Relaxed structures: Pt(111) on HfO2(101) (tetragonal zirconia structure)

The metal film is strained to fit the substrate, and the learned potential PET-MAD placed it. DFT then relaxed the substrate's upper half and the film's two nearest planes, with the rest of the film rigid.

The strained film alone (28 Pt atoms), relaxed in r2SCAN+rVV10:
28
Lattice="0 -7.1372 0 6.2853 -3.5686 0 0 0 27.7955" pbc="T T F"
Pt 4.07 -6.481 15.248
Pt 1.379 -5.974 15.248
Pt 0.479 -3.422 15.243
Pt 2.275 -1.384 15.242
Pt 4.973 -9.031 15.252
Pt 5.866 -4.445 15.255
Pt 3.167 -3.934 15.251
Pt 5.538 -7.723 17.597
Pt 2.848 -7.215 17.599
Pt 0.152 -6.707 17.607
Pt 4.641 -5.171 17.609
Pt 1.945 -4.665 17.613
Pt 3.745 -2.627 17.602
Pt 1.05 -2.117 17.601
Pt 4.343 -8.486 19.93
Pt 1.649 -7.976 19.93
Pt 6.139 -6.447 19.93
Pt 3.445 -5.937 19.93
Pt 0.751 -5.427 19.93
Pt 5.241 -3.898 19.93
Pt 2.547 -3.388 19.93
Pt 5.54 -9.506 22.197
Pt 4.642 -6.957 22.197
Pt 1.948 -6.447 22.197
Pt 3.744 -4.408 22.197
Pt 1.051 -3.898 22.197
Pt 2.846 -1.859 22.197
Pt 0.153 -1.349 22.197

The substrate's slab alone (12 Hf and 24 O atoms), relaxed in r2SCAN+rVV10:
36
Lattice="0 -7.1372 0 6.2853 -3.5686 0 0 0 27.7955" pbc="T T F"
O 5.249 -9.108 5.5
O 5.249 -5.54 5.5
O 1.784 -7.182 5.749
O 1.784 -3.613 5.749
Hf 4.037 -7.074 6.448
Hf 0.816 -5.418 6.359
Hf 4.037 -3.506 6.448
Hf 0.816 -1.849 6.359
O 3.204 -8.916 7.045
O 3.204 -5.347 7.045
O 5.906 -7.262 7.266
O 5.906 -3.693 7.266
O 1.049 -5.47 8.417
O 1.049 -1.901 8.417
O 3.783 -7.137 8.719
O 3.783 -3.569 8.719
Hf 6.078 -7.137 9.303
Hf 2.936 -5.353 9.303
Hf 6.078 -3.569 9.303
Hf 2.936 -1.784 9.303
O 5.194 -8.926 9.901
O 5.194 -5.357 9.901
O 1.674 -7.254 10.186
O 1.674 -3.685 10.186
O 3.089 -5.475 11.343
O 3.089 -1.906 11.343
O 5.811 -7.138 11.558
O 5.811 -3.57 11.558
Hf 4.963 -8.871 12.152
Hf 1.898 -7.2 12.246
Hf 4.963 -5.303 12.152
Hf 1.898 -3.631 12.246
O 0.933 -5.398 12.861
O 0.933 -1.83 12.861
O 3.761 -7.31 13.096
O 3.761 -3.742 13.096

The strained film alone (28 Pt atoms), relaxed in r2SCAN+rVV10:
28
Lattice="0 -7.1372 0 6.2853 -3.5686 0 0 0 27.7955" pbc="T T F"
Pt 3.917 -7.363 15.306
Pt 1.223 -6.853 15.306
Pt 5.713 -5.324 15.306
Pt 3.019 -4.814 15.306
Pt 0.325 -4.304 15.306
Pt 4.815 -2.775 15.306
Pt 2.121 -2.265 15.306
Pt 5.104 -8.377 17.627
Pt 2.41 -7.867 17.627
Pt 4.206 -5.828 17.627
Pt 1.513 -5.318 17.627
Pt 6.002 -3.789 17.627
Pt 3.308 -3.279 17.627
Pt 0.615 -2.769 17.627
Pt 3.609 -8.892 19.935
Pt 5.405 -6.852 19.935
Pt 2.711 -6.342 19.935
Pt 0.017 -5.833 19.935
Pt 4.507 -4.303 19.935
Pt 1.813 -3.793 19.935
Pt 0.915 -1.245 19.935
Pt 3.908 -7.362 22.201
Pt 1.214 -6.852 22.201
Pt 5.704 -5.323 22.201
Pt 3.01 -4.813 22.201
Pt 0.317 -4.303 22.201
Pt 4.806 -2.774 22.201
Pt 2.112 -2.264 22.201
